Relaxed structures: I4/mcm Ir3Si(001) on P63/mmc Mg(0001)

3 cells of Ir3Si(001) on 10 of Mg(0001), with [100] along [1-100]; the film is strained by +4.1% and +0.2% in the plane and −1.7% along its normal. The learned potential PET-MAD placed the film on the substrate, for up to three pairs of terminations. DFT then relaxed up to 6 Å on each side of the interface, with the rest of the substrate held and the rest of the film rigid, and the same atoms of each slab alone.

The interface (54 Ir, 50 Mg and 18 Si atoms), relaxed in r2SCAN+rVV10:
122
Lattice="0 5.4417 0 -15.7088 0 0 0 0 35.84" pbc="T T F"
Mg -14.138 0.907 6.814
Mg -10.996 0.907 6.814
Mg -7.854 0.907 6.814
Mg -4.713 0.907 6.814
Mg -1.571 0.907 6.814
Mg -12.567 3.628 6.814
Mg -9.425 3.628 6.814
Mg -6.283 3.628 6.814
Mg -3.142 3.628 6.814
Mg 0 3.628 6.814
Mg -12.566 1.813 9.431
Mg -9.424 1.813 9.431
Mg -6.282 1.813 9.431
Mg -3.14 1.813 9.431
Mg 0.001 1.813 9.431
Mg -14.137 4.534 9.431
Mg -10.995 4.534 9.431
Mg -7.853 4.534 9.431
Mg -4.711 4.534 9.431
Mg -1.57 4.534 9.431
Mg -14.138 0.907 12.028
Mg -10.996 0.907 12.028
Mg -7.854 0.907 12.028
Mg -4.713 0.907 12.028
Mg -1.571 0.907 12.028
Mg -12.567 3.628 12.028
Mg -9.425 3.628 12.028
Mg -6.284 3.628 12.028
Mg -3.142 3.628 12.028
Mg 0 3.628 12.028
Mg -9.415 1.825 14.603
Mg -6.286 1.776 14.567
Mg -3.167 1.808 14.637
Mg -0.008 1.792 14.592
Mg -12.54 1.85 14.621
Mg -14.145 4.544 14.605
Mg -7.846 4.516 14.597
Mg -4.686 4.53 14.639
Mg -1.565 4.496 14.566
Mg -11.021 4.571 14.617
Mg -1.719 0.672 17.181
Mg -7.853 0.862 17.191
Mg -14.012 1.006 17.2
Mg -6.137 3.4 17.184
Mg -15.703 3.564 17.191
Mg -9.558 3.731 17.198
Mg -4.9 0.787 17.387
Mg -10.803 0.905 17.35
Mg -2.94 3.508 17.377
Mg -12.749 3.627 17.361
Ir -12.131 1.801 19.364
Ir -6.837 1.867 19.357
Ir -1.608 1.92 19.384
Ir -14.703 2.542 19.37
Ir -9.47 2.479 19.402
Ir -4.274 2.606 19.395
Ir -11.387 4.521 19.362
Ir -6.197 4.637 19.397
Ir -0.972 4.594 19.357
Ir -14.047 5.205 19.411
Ir -8.812 5.254 19.371
Ir -3.535 5.328 19.398
Ir -15.692 0.828 21.291
Si -13.061 0.817 21.297
Ir -10.458 0.801 21.307
Si -7.821 0.856 21.284
Ir -5.216 0.855 21.318
Si -2.572 0.915 21.298
Ir -13.059 3.522 21.309
Si -10.462 3.525 21.293
Ir -7.832 3.541 21.292
Si -15.705 3.572 21.285
Si -5.242 3.612 21.303
Ir -2.594 3.572 21.314
Ir -14.027 1.823 23.241
Ir -8.793 1.828 23.24
Ir -0.933 2.547 23.242
Ir -6.171 2.554 23.246
Ir -14.733 4.548 23.238
Ir -9.498 4.539 23.239
Ir -4.258 4.561 23.249
Ir -12.115 5.253 23.246
Ir -6.881 5.266 23.236
Ir -1.645 5.276 23.237
Ir -3.558 1.845 23.253
Ir -11.407 2.532 23.251
Ir -15.69 0.828 25.194
Si -13.075 0.824 25.185
Ir -10.454 0.828 25.194
Si -7.839 0.824 25.185
Ir -5.218 0.828 25.194
Si -2.603 0.824 25.185
Si -15.69 3.552 25.194
Ir -13.07 3.553 25.196
Si -10.454 3.552 25.194
Ir -7.833 3.553 25.196
Si -5.218 3.552 25.194
Ir -2.597 3.553 25.196
Ir -12.086 1.854 27.128
Ir -6.85 1.854 27.128
Ir -1.613 1.854 27.128
Ir -14.705 2.524 27.131
Ir -9.468 2.524 27.131
Ir -4.232 2.524 27.131
Ir -11.442 4.575 27.135
Ir -6.205 4.575 27.135
Ir -0.969 4.575 27.135
Ir -14.059 5.246 27.131
Ir -8.823 5.246 27.131
Ir -3.586 5.246 27.131
Ir -15.687 0.827 29.062
Si -13.071 0.828 29.098
Ir -10.451 0.827 29.062
Si -7.835 0.828 29.098
Ir -5.215 0.827 29.062
Si -2.599 0.828 29.098
Ir -13.075 3.546 29.063
Ir -7.838 3.546 29.063
Ir -2.602 3.546 29.063
Si -15.687 3.551 29.101
Si -10.45 3.551 29.101
Si -5.214 3.551 29.101

The strained slab of I4/mcm Ir3Si(001) alone (54 Ir and 18 Si atoms), relaxed in r2SCAN+rVV10:
72
Lattice="0 5.4417 0 -15.7088 0 0 0 0 23.04" pbc="T T F"
Ir -12.163 1.812 6.705
Ir -6.924 1.81 6.702
Ir -1.688 1.808 6.701
Ir -14.78 2.549 6.692
Ir -9.538 2.55 6.682
Ir -4.301 2.549 6.681
Ir -11.379 4.533 6.696
Ir -6.142 4.533 6.696
Ir -0.912 4.531 6.685
Ir -14.003 5.268 6.675
Ir -8.765 5.269 6.676
Ir -3.531 5.27 6.675
Ir -15.685 0.826 8.571
Si -13.091 0.79 8.579
Ir -10.449 0.835 8.572
Si -7.856 0.795 8.579
Ir -5.213 0.835 8.572
Si -2.619 0.795 8.579
Si -10.441 3.533 8.579
Si -5.205 3.532 8.578
Si -15.681 3.561 8.579
Ir -13.071 3.56 8.573
Ir -7.835 3.56 8.571
Ir -2.598 3.559 8.57
Ir -14.023 1.845 10.504
Ir -8.787 1.847 10.506
Ir -3.55 1.846 10.505
Ir -11.409 2.544 10.51
Ir -6.172 2.544 10.51
Ir -0.933 2.544 10.504
Ir -14.726 4.564 10.514
Ir -9.493 4.564 10.509
Ir -4.257 4.564 10.508
Ir -12.104 5.264 10.51
Ir -6.87 5.265 10.508
Ir -1.633 5.263 10.509
Ir -15.687 0.831 12.46
Si -13.072 0.828 12.451
Ir -10.45 0.831 12.46
Si -7.835 0.828 12.451
Ir -5.214 0.831 12.46
Si -2.599 0.828 12.451
Si -15.687 3.556 12.461
Ir -13.066 3.557 12.462
Si -10.451 3.556 12.461
Ir -7.83 3.557 12.462
Si -5.214 3.556 12.461
Ir -2.594 3.557 12.462
Ir -12.083 1.858 14.395
Ir -6.846 1.858 14.395
Ir -1.61 1.858 14.395
Ir -14.701 2.527 14.397
Ir -9.465 2.527 14.397
Ir -4.229 2.527 14.397
Ir -11.438 4.579 14.402
Ir -6.202 4.579 14.402
Ir -0.966 4.579 14.402
Ir -14.055 5.249 14.398
Ir -8.819 5.249 14.398
Ir -3.583 5.249 14.398
Ir -15.684 0.831 16.329
Ir -10.447 0.831 16.329
Ir -5.211 0.831 16.329
Ir -13.071 3.55 16.33
Ir -7.835 3.55 16.33
Ir -2.599 3.55 16.33
Si -13.068 0.832 16.364
Si -7.832 0.832 16.364
Si -2.595 0.832 16.364
Si -15.683 3.555 16.367
Si -10.447 3.555 16.367
Si -5.211 3.555 16.367

The interface (54 Ir, 50 Mg and 18 Si atoms), relaxed in r2SCAN+rVV10:
122
Lattice="0 5.4417 0 -15.7088 0 0 0 0 35.84" pbc="T T F"
Mg -14.138 0.907 6.808
Mg -10.996 0.907 6.808
Mg -7.854 0.907 6.808
Mg -4.713 0.907 6.808
Mg -1.571 0.907 6.808
Mg -12.567 3.628 6.808
Mg -9.425 3.628 6.808
Mg -6.283 3.628 6.808
Mg -3.142 3.628 6.808
Mg 0 3.628 6.808
Mg -12.566 1.813 9.424
Mg -9.424 1.813 9.424
Mg -6.282 1.813 9.424
Mg -3.14 1.813 9.424
Mg 0.001 1.813 9.424
Mg -14.137 4.534 9.424
Mg -10.995 4.534 9.424
Mg -7.853 4.534 9.424
Mg -4.711 4.534 9.424
Mg -1.57 4.534 9.424
Mg -14.138 0.907 12.021
Mg -10.996 0.907 12.021
Mg -7.854 0.907 12.021
Mg -4.713 0.907 12.021
Mg -1.571 0.907 12.021
Mg -12.567 3.628 12.021
Mg -9.425 3.628 12.021
Mg -6.284 3.628 12.021
Mg -3.142 3.628 12.021
Mg 0 3.628 12.021
Mg -3.186 1.828 14.538
Mg -1.526 4.549 14.538
Mg -12.524 1.82 14.595
Mg -9.4 1.804 14.591
Mg -6.266 1.795 14.617
Mg -0.071 1.869 14.58
Mg -14.154 4.516 14.617
Mg -11.021 4.525 14.591
Mg -7.897 4.541 14.595
Mg -4.641 4.59 14.58
Mg -14.246 0.926 16.966
Mg -6.175 3.648 16.966
Mg -1.752 0.842 17.061
Mg -2.958 3.562 17.061
Mg -10.888 0.834 17.212
Mg -7.73 0.89 17.247
Mg -12.689 3.611 17.249
Mg -9.532 3.555 17.213
Mg -4.784 0.937 17.606
Mg -15.634 3.657 17.606
Ir -9.24 1.93 19.296
Ir -14.082 2.107 19.261
Ir -3.054 2.086 19.258
Ir -11.176 4.652 19.296
Ir -6.334 4.828 19.261
Ir -1.653 4.807 19.258
Si -6.818 2.448 19.361
Si -13.597 5.171 19.362
Si -0.741 1.597 19.482
Si -11.64 2.341 19.478
Si -3.966 4.318 19.482
Si -8.776 5.062 19.478
Ir -15.117 0.275 21.216
Ir -4.619 0.35 21.243
Ir -5.298 2.995 21.214
Ir -0.087 3.071 21.243
Ir -12.462 0.995 21.294
Ir -7.243 1.048 21.311
Ir -7.953 3.714 21.292
Ir -13.172 3.769 21.308
Ir -9.859 0.305 21.507
Ir -1.996 1.001 21.502
Ir -10.556 3.026 21.506
Ir -2.71 3.72 21.5
Ir -14.146 1.992 23.223
Ir -6.271 4.709 23.222
Si -11.573 1.937 23.341
Ir -8.851 2.038 23.318
Ir -3.712 1.998 23.305
Si -6.252 2.074 23.282
Si -0.959 2.17 23.305
Si -8.844 4.653 23.338
Ir -0.996 4.717 23.305
Si -14.164 4.788 23.279
Ir -11.564 4.757 23.317
Si -3.75 4.888 23.301
Ir -13.158 0.316 25.247
Ir -7.921 0.316 25.247
Ir -2.685 0.316 25.247
Ir -10.536 0.993 25.245
Ir -5.3 0.993 25.245
Ir -0.063 0.993 25.245
Ir -15.116 3.716 25.244
Ir -9.88 3.716 25.244
Ir -4.644 3.716 25.244
Ir -12.495 3.037 25.255
Ir -7.258 3.037 25.255
Ir -2.022 3.037 25.255
Ir -14.135 2.013 27.175
Si -11.531 1.984 27.16
Ir -8.899 2.013 27.175
Si -6.295 1.984 27.16
Ir -3.663 2.013 27.175
Si -1.059 1.984 27.16
Si -14.133 4.72 27.158
Ir -11.516 4.742 27.174
Si -8.896 4.72 27.158
Ir -6.279 4.742 27.174
Si -3.66 4.72 27.158
Ir -1.043 4.742 27.174
Ir -15.084 0.277 29.048
Ir -9.848 0.277 29.048
Ir -4.611 0.277 29.048
Ir -10.577 3 29.038
Ir -5.34 3 29.038
Ir -0.104 3 29.038
Ir -12.471 1.01 29.058
Ir -7.235 1.01 29.058
Ir -1.999 1.01 29.058
Ir -13.191 3.738 29.054
Ir -7.955 3.738 29.054
Ir -2.718 3.738 29.054

The strained slab of I4/mcm Ir3Si(001) alone (54 Ir and 18 Si atoms), relaxed in r2SCAN+rVV10:
72
Lattice="0 5.4417 0 -15.7088 0 0 0 0 23.04" pbc="T T F"
Si -0.973 1.809 6.716
Ir -14.132 2.033 6.695
Si -11.641 2.318 6.728
Si -6.714 2.411 6.721
Si -3.727 4.529 6.716
Ir -6.279 4.755 6.695
Si -8.768 5.039 6.728
Si -13.694 5.134 6.721
Ir -9.153 1.968 6.757
Ir -3.353 2.099 6.774
Ir -11.256 4.69 6.756
Ir -1.347 4.821 6.775
Ir -15.121 0.307 8.623
Ir -4.612 0.359 8.578
Ir -12.468 1.006 8.62
Ir -7.245 1.032 8.636
Ir -5.289 3.027 8.62
Ir -0.089 3.079 8.578
Ir -7.941 3.726 8.617
Ir -13.163 3.753 8.632
Ir -9.854 0.319 8.799
Ir -1.992 1.026 8.814
Ir -10.556 3.039 8.798
Ir -2.708 3.747 8.812
Ir -14.136 2.027 10.568
Ir -8.86 2.049 10.631
Ir -3.692 2.023 10.637
Si -6.265 2.058 10.605
Si -0.964 2.169 10.63
Ir -6.275 4.743 10.567
Ir -1.012 4.742 10.637
Si -14.145 4.771 10.603
Ir -11.551 4.767 10.63
Si -3.74 4.886 10.627
Si -11.567 1.959 10.654
Si -8.845 4.674 10.651
Ir -13.155 0.334 12.57
Ir -7.919 0.334 12.57
Ir -2.683 0.334 12.57
Ir -10.534 1.011 12.567
Ir -5.297 1.011 12.567
Ir -0.061 1.011 12.567
Ir -12.492 3.056 12.577
Ir -7.256 3.056 12.577
Ir -2.02 3.056 12.577
Ir -15.114 3.735 12.567
Ir -9.878 3.735 12.567
Ir -4.641 3.735 12.567
Ir -14.133 2.031 14.498
Si -11.529 2.003 14.483
Ir -8.896 2.031 14.498
Si -6.293 2.003 14.483
Ir -3.66 2.031 14.498
Si -1.056 2.003 14.483
Si -14.13 4.739 14.481
Si -8.894 4.739 14.481
Si -3.658 4.739 14.481
Ir -11.513 4.761 14.497
Ir -6.277 4.761 14.497
Ir -1.041 4.761 14.497
Ir -15.082 0.296 16.371
Ir -9.845 0.296 16.371
Ir -4.609 0.296 16.371
Ir -12.469 1.029 16.381
Ir -7.233 1.029 16.381
Ir -1.996 1.029 16.381
Ir -10.574 3.019 16.361
Ir -5.338 3.019 16.361
Ir -0.102 3.019 16.361
Ir -13.188 3.756 16.377
Ir -7.952 3.756 16.377
Ir -2.716 3.756 16.377
